Relaxed structures: Pnma PdGe(101) on P63/mmc LaSeF(10-12)

3 cells of PdGe(101) on 2 of LaSeF(10-12), with [10-1] along [1-210]; the film is strained by +3.9% and −1.5% in the plane and −1.3% along its normal. The learned potential PET-MAD placed the film on the substrate, for up to three pairs of terminations. DFT then relaxed up to 6 Å on each side of the interface, with the rest of the substrate held and the rest of the film rigid, and the same atoms of each slab alone.

The interface (28 F, 36 Ge, 28 La, 36 Pd and 28 Se atoms), relaxed in r2SCAN+rVV10:
156
Lattice="8.4107 0 0 0 10.9627 0 0 0 44.8" pbc="T T F"
F 2.107 9.999 7.167
F 6.312 9.999 7.167
Se 2.1 2.071 7.632
Se 6.306 2.071 7.632
La 0 4.221 7.675
La 4.206 4.221 7.675
Se 4.202 7.38 7.855
Se 8.408 7.38 7.855
F 2.102 5.147 8.1
F 6.307 5.147 8.1
La 0.004 10.403 8.119
La 4.21 10.403 8.119
F 0.003 1.192 9.93
F 4.208 1.192 9.93
La 2.103 6.835 9.95
La 6.309 6.835 9.95
Se 4.2 4.351 10.525
Se 8.405 4.351 10.525
Se 2.104 9.865 10.464
Se 6.309 9.865 10.464
La 2.106 1.96 10.901
La 6.311 1.96 10.901
F 0.003 7.522 10.992
F 4.208 7.522 10.992
F 2.103 3.621 12.751
F 6.308 3.621 12.751
La 0 9.102 12.751
La 4.205 9.102 12.751
Se 0 1.283 13.205
Se 4.205 1.283 13.205
Se 2.103 6.765 13.205
Se 6.308 6.765 13.205
La 0 4.428 13.658
La 4.205 4.428 13.658
F 2.103 9.909 13.658
F 6.308 9.909 13.658
La 2.103 0.559 15.473
La 6.308 0.559 15.473
F 0 6.041 15.473
F 4.205 6.041 15.473
Se 2.103 3.703 15.927
Se 6.308 3.703 15.927
Se 0 9.185 15.927
Se 4.205 9.185 15.927
F 0 1.366 16.38
F 4.205 1.366 16.38
La 2.103 6.847 16.38
La 6.308 6.847 16.38
La 0 2.979 18.195
La 4.205 2.979 18.195
F 2.103 8.46 18.195
F 6.308 8.46 18.195
Se 2.103 0.642 18.648
Se 6.308 0.642 18.648
Se 0 6.123 18.648
Se 4.205 6.123 18.648
F 2.103 3.786 19.102
F 6.308 3.786 19.102
La 0 9.267 19.102
La 4.205 9.267 19.102
La 2.079 5.428 20.898
F 8.398 10.834 20.936
F 4.223 10.874 20.876
La 6.304 5.417 20.954
Se 4.221 3.063 21.283
Se 8.389 3.07 21.34
Se 2.107 8.506 21.372
Se 6.299 8.497 21.382
La 2.09 0.698 21.814
La 6.326 0.667 21.842
F 0.042 6.182 21.938
F 4.113 6.125 22
F 2.107 2.416 23.577
F 6.279 2.258 23.668
La 4.231 7.861 23.764
La 8.408 7.902 23.755
Se 4.17 10.945 23.857
Se 6.333 5.441 24.142
Se 0.209 0.019 24.164
La 4.191 3.236 24.29
La 8.368 3.046 24.445
Se 1.955 5.439 24.641
F 2.119 8.486 24.589
F 6.329 8.584 24.593
Ge 3.956 0.235 26.36
Pd 1.498 0.271 26.677
Pd 5.809 5.616 26.73
Pd 1.651 3.873 26.822
Pd 1.596 7.366 26.78
Pd 5.755 1.877 26.917
Pd 5.709 9.513 26.863
Ge 4.145 7.528 27.014
Ge 4.121 3.767 27.189
Ge 7.49 7.481 27.416
Ge 7.529 0.244 27.48
Ge 7.505 3.75 27.487
Ge 1.25 9.329 28.31
Ge 1.232 2.018 28.391
Ge 1.194 5.68 28.482
Ge 4.747 5.703 29.063
Ge 4.708 9.375 29.101
Ge 4.684 1.997 29.199
Pd 2.909 0.189 29.285
Pd 7.199 5.645 29.288
Pd 2.974 7.51 29.278
Pd 7.214 9.3 29.276
Pd 7.196 2.031 29.397
Pd 2.939 3.91 29.352
Pd 5.419 0.185 30.856
Pd 1.243 2.027 30.917
Pd 5.412 3.855 30.879
Pd 1.256 5.705 30.947
Pd 5.42 7.509 30.855
Pd 1.252 9.316 30.869
Ge 7.886 7.508 31.033
Ge 7.904 0.169 31.055
Ge 7.897 3.867 31.082
Ge 2.925 0.204 31.75
Ge 2.925 3.858 31.75
Ge 2.925 7.512 31.75
Ge 5.093 2.026 32.615
Ge 5.093 5.681 32.615
Ge 5.093 9.335 32.615
Ge 0.136 2.029 33.33
Ge 0.136 5.683 33.33
Ge 0.136 9.338 33.33
Pd 6.777 0.203 33.439
Pd 6.777 3.857 33.439
Pd 6.777 7.511 33.439
Pd 2.619 2.033 33.486
Pd 2.619 5.687 33.486
Pd 2.619 9.342 33.486
Pd 0.831 0.205 35.021
Pd 0.831 3.859 35.021
Pd 0.831 7.513 35.021
Pd 5.051 2.028 35.063
Pd 5.051 5.682 35.063
Pd 5.051 9.336 35.063
Ge 3.348 0.202 35.26
Ge 3.348 3.856 35.26
Ge 3.348 7.51 35.26
Ge 6.823 0.203 35.935
Ge 6.823 3.858 35.935
Ge 6.823 7.512 35.935
Ge 0.599 2.031 36.927
Ge 0.599 5.685 36.927
Ge 0.599 9.339 36.927
Pd 2.348 0.205 37.474
Pd 6.556 2.031 37.498
Pd 2.348 3.859 37.474
Pd 6.556 5.685 37.498
Pd 2.348 7.514 37.474
Pd 6.556 9.339 37.498
Ge 4.074 2.033 37.628
Ge 4.074 5.687 37.628
Ge 4.074 9.341 37.628

The strained slab of Pnma PdGe(101) alone (36 Ge and 36 Pd atoms), relaxed in r2SCAN+rVV10:
72
Lattice="8.4107 0 0 0 10.9627 0 0 0 24" pbc="T T F"
Ge 3.995 0.185 6.645
Ge 3.995 3.84 6.646
Ge 3.995 7.494 6.645
Pd 1.519 0.185 6.704
Pd 5.694 2.012 6.673
Pd 1.519 3.839 6.704
Pd 5.694 5.668 6.673
Pd 1.519 7.493 6.704
Pd 5.694 9.321 6.673
Ge 7.444 0.185 7.264
Ge 7.444 3.839 7.264
Ge 7.445 7.494 7.264
Ge 1.166 2.012 8.248
Ge 1.166 5.666 8.248
Ge 1.166 9.32 8.248
Ge 4.675 2.011 8.927
Ge 4.675 5.665 8.927
Ge 4.676 9.319 8.927
Pd 2.958 0.184 9.13
Pd 2.958 3.838 9.13
Pd 2.958 7.492 9.13
Pd 7.159 2.012 9.166
Pd 7.159 5.665 9.166
Pd 7.159 9.32 9.166
Pd 5.407 0.183 10.695
Pd 1.248 2.012 10.747
Pd 5.407 3.837 10.695
Pd 1.248 5.666 10.747
Pd 5.407 7.491 10.695
Pd 1.248 9.321 10.747
Ge 7.886 0.185 10.876
Ge 7.886 3.839 10.876
Ge 7.886 7.493 10.876
Ge 2.923 0.186 11.567
Ge 2.923 3.84 11.567
Ge 2.923 7.495 11.567
Ge 5.091 2.009 12.433
Ge 5.091 5.663 12.433
Ge 5.091 9.317 12.433
Ge 0.134 2.011 13.148
Ge 0.134 5.666 13.148
Ge 0.134 9.32 13.148
Pd 6.775 0.185 13.256
Pd 2.617 2.015 13.303
Pd 6.775 3.84 13.256
Pd 2.617 5.67 13.303
Pd 6.775 7.494 13.256
Pd 2.617 9.324 13.303
Pd 0.829 0.187 14.838
Pd 0.829 3.841 14.838
Pd 0.829 7.496 14.838
Pd 5.049 2.01 14.881
Pd 5.049 5.664 14.881
Pd 5.049 9.319 14.881
Ge 3.345 0.184 15.077
Ge 3.345 3.838 15.077
Ge 3.345 7.492 15.077
Ge 6.821 0.186 15.753
Ge 6.821 3.84 15.753
Ge 6.821 7.494 15.753
Ge 0.596 2.013 16.745
Ge 0.596 5.667 16.745
Ge 0.596 9.322 16.745
Pd 2.346 0.187 17.291
Pd 6.554 2.013 17.316
Pd 2.346 3.842 17.291
Pd 6.554 5.668 17.316
Pd 2.346 7.496 17.291
Pd 6.554 9.322 17.316
Ge 4.071 2.015 17.446
Ge 4.071 5.67 17.446
Ge 4.071 9.324 17.446

The interface (28 F, 36 Ge, 28 La, 36 Pd and 28 Se atoms), relaxed in r2SCAN+rVV10:
156
Lattice="8.4107 0 0 0 10.9627 0 0 0 44.8" pbc="T T F"
F 2.107 9.999 6.976
F 6.312 9.999 6.976
Se 2.1 2.071 7.441
Se 6.306 2.071 7.441
La 0 4.221 7.484
La 4.206 4.221 7.484
Se 4.202 7.38 7.664
Se 8.408 7.38 7.664
F 2.102 5.147 7.909
F 6.307 5.147 7.909
La 0.004 10.403 7.928
La 4.21 10.403 7.928
F 0.003 1.192 9.739
F 4.208 1.192 9.739
La 2.103 6.835 9.758
La 6.309 6.835 9.758
Se 4.2 4.351 10.334
Se 8.405 4.351 10.334
Se 2.104 9.865 10.273
Se 6.309 9.865 10.273
La 2.106 1.96 10.71
La 6.311 1.96 10.71
F 0.003 7.522 10.801
F 4.208 7.522 10.801
F 2.103 3.621 12.56
F 6.308 3.621 12.56
La 0 9.102 12.56
La 4.205 9.102 12.56
Se 0 1.283 13.014
Se 4.205 1.283 13.014
Se 2.103 6.765 13.014
Se 6.308 6.765 13.014
La 0 4.428 13.467
La 4.205 4.428 13.467
F 2.103 9.909 13.467
F 6.308 9.909 13.467
La 2.103 0.559 15.282
La 6.308 0.559 15.282
F 0 6.041 15.282
F 4.205 6.041 15.282
Se 2.103 3.703 15.736
Se 6.308 3.703 15.736
Se 0 9.185 15.736
Se 4.205 9.185 15.736
F 0 1.366 16.189
F 4.205 1.366 16.189
La 2.103 6.847 16.189
La 6.308 6.847 16.189
La 0 2.979 18.004
La 4.205 2.979 18.004
F 2.103 8.46 18.004
F 6.308 8.46 18.004
Se 2.103 0.642 18.457
Se 6.308 0.642 18.457
Se 0 6.123 18.457
Se 4.205 6.123 18.457
F 2.103 3.786 18.911
F 6.308 3.786 18.911
La 0 9.267 18.911
La 4.205 9.267 18.911
La 2.117 5.416 20.731
La 6.307 5.443 20.699
F 0.007 10.877 20.741
F 4.193 10.848 20.779
Se 0.018 3.036 21.124
Se 6.305 8.533 21.147
Se 4.189 3.045 21.176
Se 2.104 8.536 21.172
La 6.281 0.676 21.65
La 2.119 0.657 21.678
F 0.019 6.192 21.662
F 4.202 6.219 21.661
F 6.314 2.318 23.43
F 2.101 2.237 23.52
La 0.017 7.846 23.483
La 4.186 7.887 23.525
Se 6.307 5.42 23.823
Se 8.312 10.888 23.772
Se 2.15 5.404 23.951
La 0.031 3.207 24.139
Se 4.229 10.953 24.099
La 4.213 3.074 24.262
F 6.279 8.457 24.302
F 2.101 8.468 24.368
Ge 7.778 10.333 26.128
Ge 6.587 6.433 26.273
Ge 6.594 3.168 26.547
Ge 1.909 6.536 26.706
Ge 1.855 3.14 26.892
Ge 1.824 10.433 26.92
Pd 4.223 10.51 26.877
Pd 8.4 8.056 26.951
Pd 8.402 1.517 27.198
Pd 8.375 4.911 27.203
Pd 4.292 6.633 27.213
Pd 4.256 3.112 27.397
Pd 2.468 8.595 28.547
Ge 4.937 8.654 28.54
Pd 6.74 10.356 28.562
Ge 4.96 1.128 28.73
Pd 2.465 1.239 28.704
Pd 2.426 4.907 28.715
Ge 4.934 4.943 28.942
Pd 6.674 6.758 28.852
Pd 6.694 3.087 28.966
Ge 0.038 8.548 29.463
Ge 0.01 1.246 29.622
Ge 0.008 4.934 29.648
Ge 2.155 3.057 30.42
Ge 2.154 6.807 30.387
Ge 2.139 10.344 30.385
Ge 5.635 10.363 31.008
Ge 5.589 6.766 31.138
Pd 3.876 1.214 31.245
Ge 5.564 3.079 31.202
Pd 3.859 8.586 31.23
Pd 3.812 4.925 31.293
Pd 8.088 6.775 31.332
Pd 8.082 10.347 31.271
Pd 8.092 3.087 31.366
Pd 6.294 1.256 32.851
Pd 2.126 3.086 32.891
Pd 6.294 4.911 32.851
Pd 2.126 6.74 32.891
Pd 6.294 8.565 32.851
Pd 2.126 10.394 32.891
Ge 0.371 1.259 33.021
Ge 0.371 4.913 33.021
Ge 0.371 8.567 33.021
Ge 3.828 1.26 33.739
Ge 3.828 4.915 33.739
Ge 3.828 8.569 33.739
Ge 6.003 3.085 34.605
Ge 6.003 6.74 34.605
Ge 6.003 10.394 34.605
Ge 1.062 3.088 35.341
Ge 1.062 6.743 35.341
Ge 1.062 10.397 35.341
Pd 7.663 1.262 35.375
Pd 7.663 4.916 35.375
Pd 7.663 8.571 35.375
Pd 3.568 3.089 35.466
Pd 3.568 6.743 35.466
Pd 3.568 10.397 35.466
Pd 1.733 1.26 36.881
Pd 1.733 4.914 36.881
Pd 1.733 8.568 36.881
Pd 6.041 3.085 37.043
Pd 6.041 6.74 37.043
Pd 6.041 10.394 37.043
Ge 4.25 1.257 37.253
Ge 4.25 4.912 37.253
Ge 4.25 8.566 37.253
Ge 7.762 1.252 37.844
Ge 7.762 4.906 37.844
Ge 7.762 8.56 37.844

The strained slab of Pnma PdGe(101) alone (36 Ge and 36 Pd atoms), relaxed in r2SCAN+rVV10:
72
Lattice="8.4107 0 0 0 10.9627 0 0 0 25.6" pbc="T T F"
Ge 6.669 3.064 7.06
Ge 6.667 6.719 7.06
Ge 6.669 10.37 7.06
Ge 1.763 3.071 7.623
Ge 1.765 6.725 7.623
Ge 1.763 10.379 7.622
Pd 8.384 1.244 7.838
Pd 8.384 4.9 7.837
Pd 8.385 8.55 7.838
Pd 4.263 3.072 7.957
Pd 4.263 6.727 7.957
Pd 4.263 10.38 7.957
Pd 2.468 1.243 9.375
Pd 2.468 4.898 9.375
Pd 2.468 8.553 9.375
Ge 4.96 1.246 9.496
Pd 6.747 3.075 9.541
Ge 4.96 4.9 9.496
Pd 6.747 6.728 9.541
Ge 4.96 8.554 9.497
Pd 6.748 10.382 9.541
Ge 0.033 1.247 10.291
Ge 0.034 4.901 10.291
Ge 0.034 8.555 10.292
Ge 2.167 3.071 11.117
Ge 2.167 6.726 11.117
Ge 2.167 10.38 11.117
Ge 5.625 3.073 11.857
Ge 5.625 6.727 11.857
Ge 5.625 10.381 11.857
Pd 3.871 1.246 11.983
Pd 3.871 4.9 11.983
Pd 3.871 8.555 11.983
Pd 8.114 3.073 12.051
Pd 8.113 6.728 12.051
Pd 8.113 10.382 12.051
Pd 6.309 1.244 13.577
Pd 2.14 3.074 13.616
Pd 6.309 4.898 13.577
Pd 2.14 6.728 13.616
Pd 6.309 8.553 13.577
Pd 2.14 10.382 13.616
Ge 0.385 1.246 13.747
Ge 0.385 4.901 13.747
Ge 0.385 8.555 13.747
Ge 3.842 1.248 14.465
Ge 3.842 4.902 14.465
Ge 3.842 8.556 14.465
Ge 6.017 3.073 15.331
Ge 6.017 6.727 15.331
Ge 6.017 10.382 15.331
Pd 7.677 1.25 16.101
Ge 1.076 3.076 16.067
Pd 7.677 4.904 16.101
Ge 1.076 6.73 16.067
Pd 7.677 8.558 16.101
Ge 1.076 10.384 16.067
Pd 3.582 3.076 16.191
Pd 3.582 6.731 16.191
Pd 3.582 10.385 16.191
Pd 1.747 1.247 17.607
Pd 1.747 4.902 17.607
Pd 1.747 8.556 17.607
Pd 6.055 3.073 17.769
Pd 6.055 6.727 17.769
Pd 6.055 10.382 17.769
Ge 4.264 1.245 17.979
Ge 4.264 4.899 17.979
Ge 4.264 8.553 17.979
Ge 7.776 1.24 18.569
Ge 7.776 4.894 18.569
Ge 7.776 8.548 18.569
